Relaxed point defects in Cu3LaS3 (Pnma)

Each is one defect in a periodic cell, named by the atoms that it adds and removes. Nearby atoms may have rearranged, and its site needn't be the most stable one. Unless it was free, the lattice is the bulk crystal's, which may come from another functional.

One interstitial H atom (Cu24HLa8S24, charge +1), loosely relaxed in r2SCAN:
57
Lattice="7.613 0 6.6431 -7.613 0 6.6431 0 -9.8988 6.6431" pbc="T T T"
Cu -0.786 -0.465 1.925
La 1.264 -2.576 3.73
S -1.271 -4.38 4.324
S -1.201 -0.678 4.303
Cu 0.695 -5.408 4.914
S 0.133 -7.475 5.627
S -5.008 -0.678 5.596
S 2.582 -0.742 5.596
S 2.557 -4.377 5.664
La -2.547 -2.538 6.22
La 5.061 -2.517 6.226
Cu -5.566 -2.503 6.987
Cu 2.095 -2.491 7.022
S -2.521 -5.571 7.635
S -0.085 -2.487 7.669
Cu -4.503 -0.452 7.993
Cu -0.642 -0.37 8.138
Cu 3.122 -4.513 8.243
Cu -4.452 -4.508 8.299
Cu 3.147 -0.416 8.345
Cu -0.721 -4.492 8.497
S 1.253 -9.294 8.732
S 1.263 -5.623 8.847
S -3.896 -2.43 8.933
S 3.733 -2.484 8.963
La -1.178 -7.359 9.545
Cu 5.897 -2.613 9.585
Cu -1.739 -2.349 9.565
H 1.533 -9.081 10.037
Cu -5.867 -7.459 10.314
La 1.251 -2.518 10.368
Cu 1.792 -6.734 10.684
S -3.68 -7.462 10.899
S -1.282 -4.327 10.922
S 3.887 -7.481 11.008
S -1.24 -0.659 11.018
Cu -3.04 -9.483 11.634
Cu -3.132 -5.403 11.583
Cu 4.484 -5.42 11.703
Cu 4.522 -9.505 11.771
Cu 0.57 -9.72 12.072
Cu 0.433 -5.153 12.116
S 0.194 -7.479 12.217
S 2.523 -4.331 12.314
Cu -1.978 -7.398 12.885
Cu 5.584 -7.421 12.941
La -4.969 -7.325 13.599
La 2.632 -7.439 13.785
S -2.529 -9.21 14.25
S 5.071 -9.249 14.316
S -2.526 -5.601 14.275
S -0.112 -2.476 14.32
Cu -0.598 -4.612 14.844
S 1.256 -9.283 15.596
S 1.303 -5.578 15.64
La -1.266 -7.44 16.233
Cu 0.745 -9.519 18.177

One interstitial H atom (Cu24HLa8S24, charge -1), loosely relaxed in r2SCAN:
57
Lattice="7.613 0 6.6431 -7.613 0 6.6431 0 -9.8988 6.6431" pbc="T T T"
Cu -0.701 -0.461 1.742
La 1.258 -2.466 3.697
S -1.286 -4.31 4.304
S -1.191 -0.641 4.322
Cu 0.685 -5.362 4.834
S 0.074 -7.43 5.534
S 2.558 -4.342 5.589
S 2.575 -0.688 5.608
S -5.039 -0.619 5.598
La 5.079 -2.579 6.228
La -2.535 -2.402 6.234
Cu -5.551 -2.487 6.963
Cu 2.057 -2.477 6.952
S -2.523 -5.551 7.734
S -0.079 -2.463 7.653
Cu 3.088 -4.51 8.123
Cu -4.525 -0.423 8.124
Cu 3.109 -0.453 8.244
Cu -4.497 -4.495 8.267
Cu -0.691 -0.397 8.337
Cu -0.691 -4.471 8.431
H 3.701 -7.429 8.8
S 1.265 -9.277 8.946
S 1.277 -5.588 8.948
S 3.717 -2.502 8.919
S -3.89 -2.437 8.925
La -1.099 -7.425 9.623
Cu 5.854 -2.453 9.631
Cu -1.751 -2.442 9.633
Cu 2.383 -7.448 9.869
Cu -5.995 -7.449 10.28
La 1.264 -2.492 10.342
S -3.728 -7.433 10.842
S -1.19 -4.312 10.955
S -1.273 -0.643 10.977
Cu 0.877 -9.349 11.396
S 3.955 -7.434 11.436
Cu 0.889 -5.523 11.378
Cu -3.055 -9.436 11.619
Cu -3.082 -5.412 11.574
Cu 4.598 -9.536 11.946
Cu 4.589 -5.324 11.937
S 0.133 -7.429 12.304
S 2.57 -4.266 12.252
Cu -2.015 -7.411 12.946
Cu 5.646 -7.419 13.128
La -5.037 -7.4 13.542
La 2.535 -7.412 13.869
S -2.518 -9.336 14.145
S -2.518 -5.492 14.134
S -0.078 -2.474 14.281
S 5.082 -9.268 14.396
Cu -0.703 -4.51 15.019
S 1.257 -9.328 15.624
S 1.253 -5.536 15.625
La -1.683 -7.41 16.182
Cu 0.699 -9.509 18.15
